Relaxed structures: Rb2MgFeH6

One point defect at a time was put into Rb2MgFeH6: H vacancy; Fe interstitial. The perfect cell has 60 atoms. Its lattice was held, and the atoms relaxed.

A neutral H vacancy in Rb2MgFeH6 (P-3m1), 60-atom cell, spin-polarized, relaxed in HSE06:
59
Lattice="0 0 -9.5679 9.0224 5.2091 0 9.0224 -5.2091 0" pbc="T T T"
Mg 6.018 -0.004 -9.56
Mg 12.028 0.005 -9.56
H 7.688 4.438 -8.297
Rb 9.004 1.705 -8.201
Rb 15 1.736 -8.201
H 8.997 -3.911 -8.141
H 4.846 -0.694 -8.114
H 7.19 -0.69 -8.117
H 10.845 -0.665 -8.114
H 13.183 -0.673 -8.106
H 6.009 1.335 -8.106
H 12.019 1.363 -8.117
Rb 2.999 1.731 -8.123
H 10.135 4.538 -8.141
Fe 6.019 -0.017 -7.168
Fe 12.017 0.012 -7.168
Fe 8.897 5.137 -7.22
H 6.028 -1.369 -6.217
H 12.015 -1.337 -6.222
H 16.874 0.641 -6.185
H 4.849 0.655 -6.222
H 7.188 0.669 -6.226
H 10.85 0.696 -6.217
H 13.196 0.682 -6.226
H 8.992 3.874 -6.185
Rb 3.062 -1.769 -6.144
Rb 9.022 -1.673 -6.144
Rb 5.973 3.449 -6.135
Mg 6.021 -0.005 -4.774
Mg 12.028 0.008 -4.774
Mg 0.12 0.07 -4.791
Rb 6.042 -3.485 -3.402
Rb 9.026 1.765 -3.402
H 7.903 4.563 -3.386
H 9.059 -3.826 -3.319
H 1.216 -0.66 -3.319
H 4.863 -0.684 -3.326
H 7.206 -0.675 -3.334
H 10.862 -0.656 -3.326
H 13.207 -0.662 -3.33
H 6.03 1.35 -3.33
H 12.041 1.369 -3.334
Rb 3.033 1.751 -3.349
Fe 0.024 0.014 -2.411
Fe 6.034 -0.003 -2.384
Fe 12.036 0.018 -2.384
H 7.849 -4.527 -1.491
H 9.026 3.852 -1.491
Rb 3.019 -1.73 -1.399
Rb 9.034 -1.73 -1.399
H 6.035 -1.358 -1.439
H 12.033 -1.335 -1.44
H 1.178 0.68 -1.435
H 4.86 0.67 -1.44
H 7.203 0.674 -1.433
H 10.864 0.696 -1.439
H 13.208 0.692 -1.433
Rb 6.032 3.482 -1.381
Mg 8.978 5.183 -0.057

A neutral H vacancy in Rb2MgFeH6 (P-3m1), 60-atom cell, spin-polarized, relaxed in PBEsol:
59
Lattice="0 0 -9.5275 8.9532 5.1692 0 8.9532 -5.1692 0" pbc="T T T"
Mg 5.967 -0.002 -9.514
Mg 11.935 0 -9.514
Rb 8.951 1.735 -8.153
Rb 14.931 1.715 -8.153
H 8.981 -3.794 -8.09
H 1.205 -0.664 -8.09
Rb 2.984 1.723 -8.139
H 7.754 4.477 -8.063
H 4.797 -0.677 -8.016
H 7.131 -0.669 -8.014
H 10.766 -0.677 -8.016
H 13.098 -0.685 -8.016
H 5.956 1.347 -8.016
H 11.939 1.341 -8.014
Fe 0.014 0.008 -7.219
Fe 5.961 0.001 -7.131
Fe 11.935 -0.007 -7.131
H 7.875 -4.429 -6.277
H 9.055 3.865 -6.277
H 11.929 -1.357 -6.247
H 5.967 -1.348 -6.246
H 4.789 0.671 -6.247
H 7.125 0.685 -6.248
H 10.77 0.672 -6.246
H 13.109 0.659 -6.248
Rb 8.934 -1.674 -6.116
Rb 11.971 3.405 -6.116
Rb 5.977 3.451 -6.134
Mg 0.004 0.002 -4.795
Mg 5.959 0.005 -4.749
Mg 11.937 -0.011 -4.749
Rb 2.989 1.726 -3.363
Rb 8.952 1.717 -3.392
Rb 14.917 1.725 -3.392
H 8.933 -3.818 -3.281
H 4.799 -0.678 -3.25
H 7.135 -0.676 -3.256
H 10.765 -0.674 -3.25
H 11.935 1.348 -3.256
H 7.775 4.489 -3.315
H 10.114 4.476 -3.281
H 13.104 -0.673 -3.248
H 5.969 1.347 -3.248
Fe 5.968 -0.004 -2.368
Fe 11.934 0.002 -2.368
Fe 8.941 5.162 -2.421
H 5.97 -1.353 -1.484
H 11.934 -1.347 -1.483
H 1.149 0.663 -1.534
H 4.801 0.671 -1.483
H 7.138 0.669 -1.485
H 10.766 0.677 -1.484
H 13.102 0.678 -1.485
H 16.72 0.66 -1.54
H 8.931 3.812 -1.54
Rb 8.951 -1.735 -1.361
Rb 5.969 3.446 -1.363
Rb 11.926 3.45 -1.361
Mg 8.923 5.152 -0.048

A neutral H vacancy in Rb2MgFeH6 (P-3m1), 60-atom cell, spin-polarized, relaxed in r2SCAN:
59
Lattice="0 0 -9.531 9.0122 5.2032 0 9.0122 -5.2032 0" pbc="T T T"
Mg 6.011 -0.004 -9.524
Mg 12.014 0.004 -9.524
Rb 8.99 1.71 -8.192
Rb 14.988 1.727 -8.192
H 7.684 4.437 -8.236
H 8.998 -3.912 -8.079
H 4.839 -0.694 -8.069
H 7.175 -0.69 -8.069
H 10.831 -0.666 -8.069
H 13.162 -0.675 -8.057
H 5.997 1.33 -8.057
H 12.003 1.356 -8.069
Rb 2.992 1.728 -8.127
H 10.123 4.546 -8.079
Fe 8.871 5.122 -7.193
Fe 6.007 -0.02 -7.141
Fe 11.998 0.009 -7.141
H 6.016 -1.368 -6.212
H 11.993 -1.337 -6.215
H 4.839 0.648 -6.215
H 16.848 0.633 -6.171
H 7.172 0.665 -6.221
H 10.836 0.691 -6.212
H 13.174 0.675 -6.221
H 8.972 3.868 -6.171
Rb 9.006 -1.678 -6.097
Rb 5.96 3.441 -6.076
Rb 12.062 3.435 -6.097
Mg 6.012 -0.007 -4.757
Mg 12.012 0.007 -4.757
Mg 0.113 0.065 -4.782
Rb 6.038 -3.48 -3.421
Rb 3.038 1.754 -3.357
Rb 9.017 1.765 -3.421
H 7.903 4.563 -3.355
H 9.059 -3.821 -3.298
H 1.22 -0.65 -3.298
H 4.859 -0.679 -3.295
H 7.196 -0.672 -3.306
H 10.854 -0.655 -3.295
H 13.192 -0.659 -3.302
H 6.025 1.347 -3.302
H 12.029 1.365 -3.306
Fe 0.035 0.02 -2.405
Fe 6.029 -0.002 -2.376
Fe 12.025 0.019 -2.376
H 7.852 -4.521 -1.504
H 6.03 -1.352 -1.454
H 12.023 -1.33 -1.453
H 4.859 0.671 -1.453
H 10.856 0.695 -1.454
H 9.023 3.858 -1.504
Rb 3.019 -1.729 -1.364
Rb 9.025 -1.724 -1.364
H 1.185 0.684 -1.446
H 7.194 0.674 -1.446
H 13.193 0.69 -1.446
Rb 6.029 3.481 -1.353
Mg 8.976 5.182 -0.055

A neutral Fe interstitial in Rb2MgFeH6 (P-3m1), 60-atom cell, spin-polarized, relaxed in HSE06:
61
Lattice="0 0 -9.5679 9.0224 5.2091 0 9.0224 -5.2091 0" pbc="T T T"
Rb 2.613 1.508 -8.951
H 8.948 -3.891 -8.198
H 13.405 -1.001 -8.16
H 11.013 -0.925 -8.188
H 4.706 -0.418 -8.188
H 5.835 1.691 -8.16
H 10.127 4.486 -8.198
H 7.086 -0.411 -8.124
H 12.21 1.133 -8.124
Rb 9.007 1.741 -8.125
Rb 15.033 1.721 -8.125
H 7.802 4.505 -8.057
Fe 12.202 -0.293 -7.217
Fe 0.001 0.001 -7.207
Fe 5.847 0.296 -7.217
Fe 4.517 2.608 -7.219
H 1.223 0.706 -6.355
Rb 3.016 -1.722 -6.302
Rb 9.039 -1.737 -6.302
H 12.217 -1.69 -6.275
H 5.838 -1.13 -6.31
H 10.963 0.412 -6.31
H 4.645 1.007 -6.275
H 7.92 -4.484 -6.217
H 13.342 0.421 -6.245
H 7.035 0.926 -6.245
H 9.099 3.892 -6.217
Rb 6.41 3.701 -5.468
Mg 12.087 -0.101 -4.828
Mg 0.15 0.086 -4.814
Mg 5.956 0.1 -4.828
Rb 3.037 1.754 -3.528
Rb 6.011 -3.414 -3.388
H 10.885 -0.714 -3.383
H 13.242 -0.708 -3.351
H 4.824 -0.635 -3.383
H 7.16 -0.628 -3.396
H 12.059 1.306 -3.396
H 6.008 1.404 -3.351
Rb 9.071 1.704 -3.388
H 7.902 4.562 -3.407
H 9.056 -3.834 -3.338
H 1.208 -0.659 -3.338
Fe 0 0 -2.423
Fe 5.993 0.04 -2.433
Fe 12.053 -0.039 -2.433
Rb 8.975 -1.701 -1.471
H 12.038 -1.403 -1.514
H 5.988 -1.305 -1.47
H 10.886 0.629 -1.47
H 13.222 0.634 -1.484
H 4.804 0.708 -1.514
H 7.16 0.715 -1.484
H 16.836 0.659 -1.508
Rb 12.037 3.415 -1.471
H 8.988 3.833 -1.508
H 1.119 0.646 -1.44
Rb 5.985 3.456 -1.333
Mg 12.091 -0.098 -0.038
Mg 5.96 0.102 -0.038
Mg 8.873 5.123 -0.032

A neutral Fe interstitial in Rb2MgFeH6 (P-3m1), 60-atom cell, spin-polarized, relaxed in PBEsol:
61
Lattice="0 0 -9.5275 8.9532 5.1692 0 8.9532 -5.1692 0" pbc="T T T"
Rb 2.599 1.5 -8.903
H 8.89 -3.85 -8.102
H 13.383 -1.008 -8.065
H 10.949 -0.945 -8.094
H 4.656 -0.384 -8.094
Rb 8.929 1.749 -8.112
Rb 14.933 1.689 -8.112
H 5.818 1.756 -8.065
H 10.064 4.455 -8.102
H 6.98 -0.343 -8.009
H 12.146 1.047 -8.009
H 7.735 4.466 -7.96
Fe 12.147 -0.355 -7.188
Fe 0.001 0.001 -7.173
Fe 5.766 0.359 -7.188
Fe 4.485 2.59 -7.194
H 5.765 -1.044 -6.369
H 10.932 0.345 -6.369
H 1.221 0.705 -6.383
H 12.106 -1.752 -6.313
Rb 2.98 -1.689 -6.252
Rb 8.98 -1.744 -6.252
H 13.254 0.39 -6.279
H 6.964 0.945 -6.279
H 4.535 1.022 -6.313
H 7.844 -4.453 -6.245
H 9.019 3.85 -6.245
Rb 6.351 3.667 -5.454
Mg 12.025 -0.141 -4.804
Mg 0.133 0.077 -4.789
Mg 5.89 0.146 -4.804
Rb 3.003 1.734 -3.54
Rb 5.973 -3.399 -3.367
Rb 8.996 1.704 -3.367
H 8.978 -3.803 -3.268
H 1.196 -0.662 -3.268
H 10.792 -0.705 -3.318
H 13.153 -0.713 -3.268
H 4.785 -0.64 -3.318
H 7.099 -0.627 -3.347
H 11.96 1.292 -3.347
H 5.959 1.409 -3.268
H 7.821 4.515 -3.331
Fe 5.946 0.039 -2.424
Fe 11.96 -0.039 -2.424
Fe 8.952 5.168 -2.41
H 11.945 -1.41 -1.581
H 4.752 0.711 -1.581
H 16.707 0.661 -1.551
H 8.926 3.8 -1.551
Rb 8.911 -1.7 -1.471
H 5.946 -1.291 -1.5
H 10.808 0.626 -1.5
H 13.121 0.638 -1.531
H 1.13 0.652 -1.49
H 7.113 0.706 -1.531
Rb 11.936 3.398 -1.471
Rb 5.948 3.434 -1.303
Mg 12.02 -0.148 -0.045
Mg 5.882 0.145 -0.045
Mg 8.818 5.091 -0.03

A neutral Fe interstitial in Rb2MgFeH6 (P-3m1), 60-atom cell, spin-polarized, relaxed in r2SCAN:
61
Lattice="0 0 -9.531 9.0122 5.2032 0 9.0122 -5.2032 0" pbc="T T T"
Rb 2.616 1.511 -8.928
H 8.942 -3.887 -8.15
Rb 6.01 -3.47 -8.122
H 13.413 -1.017 -8.123
H 11.014 -0.93 -8.135
H 4.702 -0.403 -8.135
H 7.057 -0.385 -8.073
H 12.207 1.101 -8.073
H 5.826 1.718 -8.123
Rb 9.012 1.736 -8.122
H 10.117 4.484 -8.15
H 7.794 4.5 -8.007
Fe 12.206 -0.324 -7.189
Fe 0.001 0.001 -7.18
Fe 5.823 0.326 -7.189
Fe 4.511 2.604 -7.19
H 1.221 0.705 -6.351
H 12.205 -1.717 -6.256
H 5.82 -1.099 -6.305
H 10.971 0.387 -6.305
H 4.616 1.022 -6.256
H 7.91 -4.482 -6.21
Rb 3.006 -1.733 -6.249
Rb 9.015 -1.733 -6.249
H 13.326 0.405 -6.242
H 7.014 0.931 -6.242
H 9.085 3.888 -6.21
Rb 6.396 3.693 -5.438
Mg 12.074 -0.119 -4.806
Mg 0.147 0.085 -4.797
Mg 5.934 0.11 -4.806
Rb 3.026 1.747 -3.533
Rb 6.007 -3.416 -3.399
H 7.145 -0.629 -3.374
H 12.04 1.299 -3.374
Rb 9.058 1.707 -3.399
H 7.894 4.557 -3.374
H 9.043 -3.833 -3.309
H 1.202 -0.658 -3.309
H 10.87 -0.709 -3.349
H 13.223 -0.71 -3.318
H 4.821 -0.638 -3.349
H 5.997 1.4 -3.318
Fe 0 0 -2.414
Fe 5.987 0.039 -2.423
Fe 12.039 -0.038 -2.423
H 12.028 -1.399 -1.529
H 5.986 -1.297 -1.472
H 1.118 0.646 -1.456
H 10.882 0.63 -1.472
H 13.205 0.638 -1.498
H 4.802 0.71 -1.529
H 7.155 0.71 -1.498
H 16.822 0.658 -1.519
H 8.981 3.833 -1.519
Rb 8.969 -1.704 -1.442
Rb 12.021 3.416 -1.442
Rb 5.986 3.456 -1.309
Mg 12.093 -0.108 -0.04
Mg 5.952 0.12 -0.04
Mg 8.866 5.119 -0.032
